Relaxed structures from a DFT study of a regular Hf-O bond near the interface of amorphous HfO2 on amorphous In2O3

They can include metastable forms and reference structures, such as a clean host or a free molecule. Learned potentials proposed many of the starting structures, and made any amorphous part.

A reaction's end (H2Hf40In52O158), relaxed in r2SCAN:
252
Lattice="11 0 0 0 11 0 0 0 26.2338" pbc="T T T"
Hf 7.693 8.192 0.129
O 5.942 9.491 0.139
O 0.01 9.627 0.057
O 9.589 7.194 0.163
O 1.255 1.278 0.25
Hf 5.636 5.454 0.321
O 0.078 4.704 0.357
In 1.933 5.769 0.544
In 9.655 0.181 0.606
O 4.005 6.514 0.553
O 7.65 0.915 0.698
O 2.762 3.731 1.024
O 2.97 9.652 1.23
In 5.693 0.328 1.371
In 0.734 3.08 1.499
O 3.751 1.253 1.61
O 6.57 7.228 1.62
In 4.558 8.277 1.638
O 8.695 9.355 1.594
O 9.909 1.94 1.816
In 10.753 8.332 1.919
In 7.908 2.924 2.063
O 5.641 4.588 2.096
O 1.551 7.242 2.059
In 2.248 0.124 2.625
O 6.09 1.977 2.626
In 4.197 3.082 2.699
O 0.991 4.759 2.935
O 8.289 4.842 2.866
O 5.539 9.905 2.993
O 0.298 10.189 3.01
O 1.357 1.938 3.238
In 7.521 9.173 3.312
In 6.487 5.939 3.493
O 4.349 7.315 3.523
In 10.133 5.364 3.66
In 2.364 6.394 3.807
O 10.066 7.51 3.763
In 10.257 1.423 3.891
O 8.232 2.093 4.067
O 3.488 4.462 4.186
O 7.194 7.586 4.5
In 6.351 0.993 4.603
O 2.704 10.504 4.58
O 4.359 1.956 4.651
O 10.425 3.398 4.748
In 1.565 3.569 4.696
In 4.248 8.952 4.923
O 7.896 10.504 4.85
In 0.771 9.543 5.043
O 2.237 8.003 5.271
O 6.433 4.968 5.426
In 8.321 3.557 5.617
O 1.27 5.556 5.586
O 10.698 0.45 5.66
O 9.234 5.486 5.67
In 8.951 7.516 5.699
In 4.794 3.685 5.833
O 5.128 10.616 6.135
In 3.239 0.819 6.198
O 6.709 2.354 6.269
O 1.855 2.509 6.449
O 10.349 8.895 6.497
In 8.966 10.554 6.649
O 4.588 7.858 6.72
In 10.767 4.946 7.04
In 2.62 6.706 7.025
In 6.012 6.288 7.187
O 7.546 7.872 7.206
O 4.173 5.146 7.261
O 9.645 3.109 7.442
In 0.332 1.565 7.532
O 4.229 2.301 7.491
O 1.873 10.864 7.637
In 6.023 1.349 7.939
In 5.723 9.293 7.916
O 7.403 10.73 8.102
O 1.571 5.01 8.17
O 10.067 6.472 8.3
O 10.107 0.103 8.394
In 2.976 3.589 8.559
O 7.292 5.116 8.617
O 1.69 7.696 8.603
In 0.368 9.279 8.581
O 4.699 10.922 9.037
In 8.255 7.162 9.11
O 5.955 7.602 9.159
O 1.503 2.154 9.378
In 8.704 3.487 9.36
In 2.65 0.325 9.627
O 6.635 2.358 9.668
In 0.685 6.086 9.716
O 9.56 8.848 9.712
O 10.436 4.392 10.021
In 8.625 10.798 9.997
O 4.046 4.155 10.217
In 6.037 4.465 10.201
O 1.308 9.989 10.483
O 9.349 1.8 10.661
In 5.569 0.793 10.899
O 6.666 9.981 10.906
In 0.357 2.888 11.084
O 7.921 7.298 11.22
In 5.678 7.983 11.2
O 7.838 4.258 11.328
O 3.573 7.419 11.28
O 3.587 1.084 11.38
O 0.468 7.145 11.479
O 1.673 4.703 11.574
O 5.732 5.874 11.773
In 9.693 8.269 11.815
In 2 8.6 11.858
In 3.65 5.404 11.958
O 9.032 10.288 12.074
In 8.272 2.572 12.431
O 6.711 1.192 12.546
O 0.96 1.609 12.759
In 7.682 5.849 12.757
O 10.224 3.681 12.9
In 3.038 2.239 13.029
In 0.224 5.507 12.953
O 4.441 3.701 13.148
O 5.818 8.656 13.236
In 7.185 10.241 13.208
In 10.517 0.034 13.269
O 0.187 9.066 13.316
O 9.509 6.796 13.433
O 3.103 9.07 13.571
O 9.258 1.568 14.031
O 7.197 3.517 14.185
O 3.98 6.088 14.193
O 1.588 3.952 14.267
O 3.63 1.029 14.618
Hf 0.112 2.674 14.608
O 6.723 6.043 14.598
Hf 4.51 8.099 14.726
O 8.68 9.251 14.7
Hf 5.391 4.346 14.804
O 0.782 6.457 14.755
In 2.222 10.446 14.813
O 0.483 0.562 15.146
Hf 10.429 8.04 15.103
O 6.874 0.369 15.159
Hf 2.421 5.523 15.528
Hf 7.923 2.226 15.609
O 9.676 3.657 15.667
O 1.184 8.848 15.728
O 6.13 8.434 15.903
O 3.586 3.869 15.961
O 3.83 9.774 16.102
Hf 4.911 0.641 16.181
O 5.884 2.621 16.269
O 9.237 6.558 16.298
Hf 7.139 6.852 16.441
O 3.331 7.191 16.363
Hf 8.062 10.092 16.466
O 9.113 0.853 16.602
O 0.877 2.462 16.626
O 5.684 5.379 16.721
O 10.049 9.437 16.887
Hf 9.392 4.759 17.292
Hf 0.067 0.763 17.374
O 1.728 5.072 17.387
Hf 2.271 8.559 17.364
O 8.025 3.256 17.478
O 6.229 10.737 17.48
O 3.653 1.186 17.637
Hf 2.561 3.138 17.636
O 7.848 8.391 17.774
O 1.52 10.447 17.874
Hf 6.218 3.994 17.993
O 0.661 7.51 18.137
O 7.636 5.63 18.246
O 4.386 3.435 18.587
O 10.597 4.48 18.816
Hf 9.898 8.627 18.752
O 8.463 10.405 18.817
O 10.083 1.57 19.044
O 1.49 1.69 18.974
Hf 6.556 9.7 19.105
O 3.128 9.05 19.232
Hf 2.905 0.181 19.349
O 5.82 7.857 19.343
Hf 1.21 5.84 19.352
O 3.175 6.219 19.608
O 2.106 3.904 19.657
O 9.097 7.171 19.877
O 4.944 10.754 19.899
Hf 0.236 2.946 20.129
O 6.126 4.488 20.09
Hf 7.158 6.437 20.165
O 10.514 9.877 20.197
Hf 8.915 0.625 20.389
O 7.169 1.807 20.526
Hf 4.051 3.707 20.535
Hf 4.038 7.67 20.481
O 0.551 7.378 20.659
O 3.603 1.725 20.847
O 7.171 10.262 21.051
O 0.274 4.922 21.229
O 1.893 10.782 21.221
O 9.491 2.583 21.287
O 8.394 5.183 21.303
Hf 5.629 0.783 21.517
O 5.505 6.673 21.499
Hf 7.403 3.518 21.741
Hf 0.851 9.087 21.651
Hf 9.902 6.543 21.81
O 7.813 7.644 21.939
O 1.022 2.488 22.026
O 3.169 4.726 22.036
O 2.811 8.072 22.033
O 5.349 2.855 22.134
O 9.344 0.165 22.33
O 10.033 8.543 22.581
O 4.265 10.905 22.693
Hf 2.521 1.04 22.772
Hf 8.066 9.575 22.853
Hf 1.285 4.447 23.044
Hf 10.051 1.954 23.223
O 6.462 4.751 23.194
O 0.679 6.512 23.264
Hf 6.557 6.765 23.333
O 8.105 2.737 23.438
O 6.763 0.312 23.494
Hf 4.463 4.342 23.641
O 6.254 8.794 23.669
O 0.687 0.747 23.807
O 2.978 2.76 23.836
O 9.197 6.356 23.842
O 1.108 9.251 23.758
Hf 2.723 7.24 23.918
H 0.517 10.777 23.877
O 10.664 3.742 24.009
O 4.614 6.38 23.952
O 2.503 5.219 24.541
Hf 5.082 10.292 24.501
Hf 10.516 7.938 24.628
O 3.06 0.255 24.813
O 3.647 8.796 24.833
O 8.704 9.119 24.78
O 9.3 1.186 25.002
Hf 7.354 1.854 25.114
In 9.39 4.941 25.433
O 6.965 6.531 25.397
O 5.404 1.128 25.542
O 4.991 3.851 25.518
H 0.862 1.306 25.592
O 1.437 7.576 25.562
Hf 2.021 9.736 25.713
In 3.405 2.163 25.908
O 7.828 3.664 26.156

A reaction's end (H2Hf40In52O158), relaxed in HSE06:
252
Lattice="11 0 0 0 11 0 0 0 26.2338" pbc="T T T"
O 10.862 9.455 0.024
Hf 7.718 8.131 0.222
Hf 5.571 5.491 0.346
O 9.51 7.127 0.262
O 5.834 9.47 0.278
O 0.032 4.558 0.395
In 1.817 5.698 0.548
O 3.884 6.452 0.544
In 9.863 0.239 0.619
O 1.045 0.708 0.664
O 7.76 0.856 0.748
O 2.742 3.665 1.029
O 2.811 9.629 1.164
In 5.743 0.346 1.4
In 4.354 8.278 1.438
In 0.783 2.938 1.503
O 3.786 1.262 1.614
O 6.482 7.164 1.64
O 8.656 9.294 1.702
O 9.931 1.977 1.915
In 10.707 8.3 1.927
In 7.957 2.848 2.041
O 5.583 4.611 2.126
O 1.458 7.168 2.089
In 2.129 0.12 2.484
O 6.122 2.02 2.632
In 4.203 3.066 2.705
O 0.99 4.695 2.933
O 8.298 4.718 2.973
O 0.224 10.117 3.104
O 5.65 10.188 3.234
O 1.373 1.922 3.332
In 6.578 5.898 3.446
O 4.209 7.544 3.409
In 7.484 9.193 3.366
In 10.16 5.307 3.65
In 2.355 6.431 3.795
O 10.044 7.409 3.767
In 10.29 1.431 3.944
O 8.256 2.011 4.104
O 3.486 4.498 4.181
O 7.196 7.551 4.478
O 2.674 10.549 4.538
In 6.345 0.955 4.569
O 4.369 2.006 4.657
In 1.58 3.59 4.692
O 10.436 3.398 4.81
In 4.208 9.041 4.881
O 7.892 10.444 4.954
In 0.79 9.568 5.061
O 2.226 8.022 5.301
O 6.424 4.993 5.415
In 8.316 3.543 5.566
O 1.271 5.569 5.578
O 10.701 0.451 5.705
O 9.226 5.458 5.687
In 8.966 7.487 5.655
In 4.802 3.721 5.813
In 3.214 0.869 6.143
O 6.697 2.365 6.232
O 5.083 10.678 6.167
O 1.831 2.525 6.451
O 10.351 8.878 6.472
O 4.625 7.916 6.652
In 8.992 10.528 6.673
In 10.76 4.925 7.029
In 2.612 6.713 6.998
In 6.016 6.332 7.148
O 4.176 5.205 7.217
O 7.589 7.842 7.181
In 0.334 1.56 7.542
O 4.219 2.349 7.462
O 9.639 3.094 7.452
O 1.89 10.892 7.619
In 6.001 1.358 7.882
In 5.718 9.328 7.886
O 1.567 5.003 8.146
O 7.402 10.75 8.068
O 10.071 6.429 8.315
O 10.125 0.083 8.399
In 2.966 3.597 8.547
O 7.271 5.132 8.604
O 1.668 7.674 8.561
In 0.381 9.269 8.597
O 4.708 10.947 9.001
In 8.27 7.155 9.082
O 5.951 7.651 9.11
O 1.514 2.151 9.371
In 8.7 3.481 9.355
In 2.67 0.335 9.6
O 6.616 2.362 9.608
In 0.689 6.053 9.714
O 9.571 8.847 9.693
O 10.45 4.345 9.982
In 8.624 10.783 9.998
O 4.047 4.198 10.166
In 6.035 4.463 10.177
O 1.385 9.958 10.429
O 9.318 1.79 10.627
O 6.692 9.989 10.812
In 5.602 0.781 10.858
In 0.362 2.891 11.093
O 7.932 7.288 11.171
In 5.687 7.986 11.162
O 3.632 1.106 11.32
O 7.825 4.241 11.3
O 3.579 7.428 11.272
O 0.463 7.155 11.44
O 1.664 4.745 11.529
O 5.738 5.883 11.719
In 9.691 8.261 11.808
In 3.654 5.413 11.944
In 1.997 8.589 11.863
O 9.039 10.274 12.064
In 8.277 2.57 12.423
O 6.744 1.161 12.492
O 0.987 1.614 12.731
In 7.676 5.853 12.723
O 10.232 3.683 12.857
In 3.075 2.194 13.007
In 0.229 5.511 12.953
O 4.412 3.708 13.11
O 5.819 8.695 13.167
In 7.203 10.245 13.231
In 10.489 0.001 13.328
O 0.196 9.06 13.283
O 9.502 6.785 13.384
O 3.103 9.107 13.539
O 9.277 1.575 14.004
O 7.184 3.474 14.148
O 1.556 3.998 14.242
O 3.984 6.1 14.155
O 3.656 1.021 14.596
Hf 0.124 2.678 14.593
O 6.74 6.008 14.558
O 0.788 6.488 14.72
Hf 4.503 8.115 14.7
O 8.736 9.301 14.68
Hf 5.393 4.34 14.787
In 2.247 10.453 14.828
O 6.9 0.367 15.146
O 0.513 0.57 15.116
Hf 10.444 8.051 15.12
Hf 2.425 5.534 15.51
Hf 7.935 2.227 15.601
O 9.672 3.649 15.638
O 1.189 8.874 15.721
O 6.15 8.42 15.815
O 3.591 3.889 15.92
O 3.856 9.78 16.073
Hf 4.93 0.641 16.193
O 5.898 2.623 16.248
O 9.232 6.55 16.255
O 3.324 7.223 16.307
Hf 7.15 6.856 16.422
Hf 8.09 10.097 16.485
O 9.143 0.855 16.582
O 0.894 2.47 16.592
O 5.705 5.376 16.679
O 10.043 9.392 16.907
Hf 9.388 4.759 17.272
Hf 0.09 0.792 17.393
O 1.739 5.087 17.358
Hf 2.27 8.559 17.377
O 8.028 3.259 17.454
O 6.252 10.734 17.472
O 3.663 1.194 17.618
Hf 2.57 3.156 17.632
O 7.82 8.395 17.74
O 1.516 10.444 17.881
Hf 6.234 4.013 17.983
O 0.659 7.518 18.123
O 7.642 5.638 18.228
O 4.397 3.468 18.548
O 10.607 4.473 18.766
Hf 9.923 8.644 18.821
O 8.481 10.39 18.819
O 1.504 1.707 18.939
O 10.092 1.566 19.035
Hf 6.572 9.69 19.116
O 3.183 9.075 19.181
Hf 1.199 5.858 19.349
Hf 2.926 0.181 19.366
O 5.835 7.859 19.373
O 2.129 3.925 19.621
O 3.127 6.32 19.56
O 9.031 7.227 19.901
O 4.969 10.732 19.916
Hf 0.243 2.952 20.113
O 6.135 4.481 20.067
Hf 7.137 6.415 20.209
O 10.494 9.924 20.258
Hf 8.946 0.605 20.427
Hf 4.09 3.674 20.516
Hf 4.022 7.704 20.5
O 7.206 1.799 20.599
O 0.475 7.457 20.633
O 3.673 1.71 20.775
O 0.28 4.947 21.15
O 7.187 10.245 21.059
O 1.936 10.76 21.203
O 9.59 2.492 21.319
O 8.423 5.153 21.286
Hf 5.627 0.781 21.536
O 5.474 6.673 21.498
Hf 0.845 9.116 21.74
Hf 7.438 3.502 21.819
Hf 9.883 6.562 21.837
O 1.101 2.511 21.984
O 3.198 4.723 21.973
O 7.798 7.594 22.011
O 2.778 8.086 22.034
O 5.379 2.867 22.12
O 9.308 0.14 22.378
O 10.008 8.545 22.65
Hf 2.469 1.073 22.819
O 4.263 10.955 22.755
Hf 8.036 9.569 22.893
Hf 1.298 4.488 22.967
O 6.453 4.791 23.189
O 0.667 6.494 23.172
Hf 10.218 1.815 23.26
Hf 6.459 6.812 23.376
O 6.786 0.305 23.54
O 8.176 2.733 23.483
Hf 4.437 4.389 23.611
O 6.152 8.838 23.64
O 0.796 0.626 23.774
O 3.085 2.782 23.8
O 1.16 9.049 23.833
O 10.683 3.738 23.907
O 9.244 6.298 23.909
O 4.542 6.433 23.957
Hf 2.619 7.314 23.991
O 2.479 5.213 24.484
Hf 5.026 10.306 24.548
Hf 10.472 7.89 24.686
O 8.575 9.012 24.811
O 3.111 0.414 24.914
O 3.535 8.902 24.918
O 9.396 1.159 25.031
Hf 7.459 1.766 25.11
H 1.101 2.888 25.342
In 9.427 4.783 25.354
O 6.872 6.561 25.416
H 1.115 2.147 25.467
O 4.989 3.895 25.514
O 5.501 1.127 25.603
O 1.293 7.377 25.6
Hf 1.81 10.027 25.628
In 3.582 2.24 25.888
O 7.886 3.585 26.183

A reaction's end (H2Hf40In52O158), relaxed in HSE06:
252
Lattice="11 0 0 0 11 0 0 0 26.2338" pbc="T T T"
O 5.971 9.493 0.122
O 9.647 7.285 0.233
Hf 7.715 8.184 0.17
O 0.052 4.64 0.322
Hf 5.591 5.53 0.316
In 1.88 5.736 0.472
O 0.96 0.888 0.553
O 3.933 6.521 0.559
O 7.73 0.854 0.779
In 9.809 0.311 0.899
O 2.705 3.683 0.977
O 2.865 9.628 1.153
In 5.717 0.349 1.376
In 0.718 3.014 1.471
O 3.764 1.286 1.587
O 6.466 7.21 1.57
In 4.474 8.315 1.584
O 8.702 9.353 1.638
O 9.802 2.14 2.016
O 1.496 7.166 2.009
In 10.662 8.16 1.966
In 7.823 3.065 2.114
O 5.655 4.573 2.069
In 2.083 0.178 2.429
O 6.116 1.961 2.669
In 4.215 3.083 2.681
O 8.243 4.986 2.825
O 0.206 10.068 2.819
O 0.911 4.71 2.919
O 5.448 9.893 2.914
O 1.252 1.941 3.283
In 7.441 9.344 3.298
In 6.411 6.022 3.47
O 4.305 7.36 3.492
In 10.076 5.312 3.675
In 2.336 6.42 3.743
O 10.139 7.428 3.836
In 10.142 1.691 4.067
O 3.49 4.506 4.105
O 8.151 2.406 4.253
O 7.207 7.683 4.384
O 2.588 10.59 4.462
In 1.623 3.582 4.625
In 6.327 1.153 4.694
O 4.336 2.053 4.664
In 4.138 9.038 4.844
O 7.847 10.678 4.814
In 0.681 9.588 4.913
O 10.492 3.559 4.974
O 2.174 8.076 5.17
O 6.34 5.081 5.437
O 1.36 5.594 5.535
O 10.618 0.482 5.639
In 8.887 7.576 5.612
O 9.17 5.561 5.71
In 8.133 3.745 5.868
In 4.715 3.761 5.859
In 3.16 0.861 6.132
O 5.027 10.661 6.067
O 1.782 2.518 6.391
O 6.578 2.467 6.403
O 10.278 8.944 6.427
In 8.9 10.584 6.645
O 4.521 7.94 6.671
In 10.818 4.89 6.842
In 2.599 6.772 6.905
O 7.509 7.908 7.143
O 4.088 5.23 7.223
In 5.912 6.372 7.228
In 0.286 1.61 7.536
O 4.117 2.339 7.505
O 9.641 3.202 7.566
O 1.829 10.932 7.633
In 5.635 9.393 7.861
In 5.922 1.434 8.063
O 1.475 4.989 8.13
O 7.337 10.805 8.08
O 10.052 0.145 8.377
O 1.487 7.701 8.366
O 9.799 6.026 8.47
In 0.388 9.427 8.514
In 2.918 3.638 8.598
O 7.183 5.146 8.591
O 4.644 10.931 9.046
In 8.167 7.28 9.051
O 5.928 7.721 9.112
O 1.453 2.168 9.371
In 9.008 4.041 9.42
In 0.605 6.199 9.547
In 2.649 0.38 9.629
O 9.599 8.838 9.621
O 6.394 2.307 9.845
In 8.59 10.87 10.005
O 4.047 4.386 10.097
In 6.06 4.38 10.205
O 1.402 9.922 10.392
O 10.703 4.541 10.51
O 9.367 1.883 10.613
O 6.641 10.021 10.891
In 5.479 0.785 11.03
In 0.365 2.669 11.168
O 7.951 7.337 11.16
In 5.691 7.997 11.182
O 7.923 4.289 11.279
O 3.609 7.403 11.295
O 3.51 1.171 11.4
O 0.607 7.063 11.399
O 5.798 5.877 11.716
In 9.778 8.24 11.694
O 1.961 4.214 11.923
In 2.041 8.595 11.852
In 3.731 5.391 11.964
O 9.048 10.233 12.043
In 8.316 2.562 12.401
O 6.782 1.164 12.554
In 0.272 5.335 12.715
In 7.707 5.879 12.701
O 0.91 1.438 12.841
O 10.257 3.566 12.981
In 2.945 2.414 13.06
O 4.57 3.677 13.125
O 5.853 8.657 13.218
O 0.222 8.981 13.19
In 7.213 10.231 13.202
O 9.584 6.732 13.28
In 10.417 10.881 13.452
O 3.116 9.088 13.555
O 9.229 1.498 14.041
O 7.255 3.504 14.142
O 4.039 6.061 14.178
O 1.641 3.764 14.439
O 0.882 6.331 14.507
O 3.628 1.061 14.601
O 6.827 6.021 14.563
Hf 0.111 2.565 14.67
Hf 4.516 8.088 14.72
Hf 5.464 4.335 14.775
O 8.878 9.26 14.757
In 2.243 10.463 14.795
Hf 10.511 7.82 14.918
O 6.913 0.313 15.156
O 0.479 0.472 15.217
Hf 2.461 5.453 15.485
Hf 7.936 2.22 15.588
O 9.681 3.605 15.685
O 1.121 8.771 15.671
O 6.135 8.372 15.881
O 3.668 3.876 15.978
Hf 4.931 0.632 16.141
O 3.84 9.757 16.052
O 5.918 2.603 16.23
O 9.329 6.513 16.229
O 3.311 7.182 16.3
Hf 7.208 6.847 16.407
Hf 8.162 10.125 16.507
O 9.117 0.911 16.626
O 0.876 2.389 16.687
O 5.751 5.391 16.681
O 10.16 9.697 17.124
Hf 9.417 4.718 17.291
O 1.734 5.042 17.343
Hf 2.256 8.54 17.316
Hf 0.062 0.668 17.445
O 6.247 10.693 17.45
O 8.022 3.254 17.477
O 3.696 1.171 17.625
Hf 2.58 3.087 17.605
O 7.964 8.391 17.713
O 1.644 10.435 17.823
Hf 6.232 4.003 17.967
O 0.679 7.482 18.124
O 7.681 5.635 18.218
O 4.413 3.416 18.569
O 10.62 4.447 18.818
Hf 9.961 8.607 18.792
O 8.419 10.413 18.874
O 1.512 1.616 19.019
O 10.091 1.541 19.086
Hf 6.558 9.688 19.093
O 3.166 8.992 19.192
Hf 2.938 0.144 19.336
Hf 1.241 5.791 19.318
O 5.884 7.821 19.33
O 2.125 3.855 19.617
O 3.209 6.152 19.582
O 9.091 7.158 19.9
O 4.965 10.732 19.899
Hf 0.261 2.901 20.133
O 6.166 4.456 20.063
Hf 7.186 6.388 20.174
O 10.553 9.871 20.212
Hf 8.928 0.604 20.429
Hf 4.074 7.612 20.436
Hf 4.088 3.688 20.508
O 7.204 1.793 20.6
O 0.546 7.344 20.622
O 3.663 1.708 20.837
O 7.159 10.25 21.07
O 0.32 4.875 21.218
O 9.539 2.527 21.338
O 8.438 5.127 21.288
O 1.949 10.75 21.257
Hf 5.627 0.782 21.506
O 5.528 6.627 21.483
Hf 0.909 9.045 21.653
Hf 7.447 3.492 21.809
Hf 9.928 6.503 21.785
O 1.05 2.407 22.027
O 3.193 4.692 22.015
O 7.841 7.581 21.973
O 2.852 8.002 21.976
O 5.384 2.869 22.132
O 9.39 0.107 22.365
O 10.071 8.496 22.584
Hf 2.53 1.037 22.807
Hf 8.056 9.538 22.834
O 4.297 10.969 22.75
Hf 1.33 4.42 23.023
O 6.496 4.763 23.206
O 0.704 6.474 23.226
Hf 10.112 1.867 23.259
Hf 6.534 6.789 23.349
O 8.191 2.724 23.515
O 6.165 8.811 23.548
O 6.835 0.278 23.558
Hf 4.491 4.365 23.614
O 1.267 9.113 23.683
O 3.028 2.78 23.826
O 9.268 6.244 23.872
Hf 2.696 7.292 23.909
O 10.732 3.673 23.989
O 4.607 6.398 23.954
O 0.805 0.847 24.051
O 2.501 5.245 24.521
Hf 5.117 10.281 24.523
Hf 10.518 7.825 24.579
O 8.573 8.906 24.698
O 3.63 8.851 24.841
O 3.12 0.338 24.887
H 0.859 1.052 25.018
O 9.393 1.06 25.061
H 10.452 10.383 25.087
Hf 7.472 1.724 25.16
In 9.405 4.741 25.333
O 6.965 6.538 25.396
O 4.976 3.904 25.515
O 5.486 1.139 25.583
O 1.378 7.587 25.572
Hf 1.968 9.842 25.606
O 10.793 9.747 25.746
In 3.553 2.23 25.883
O 7.879 3.566 26.173
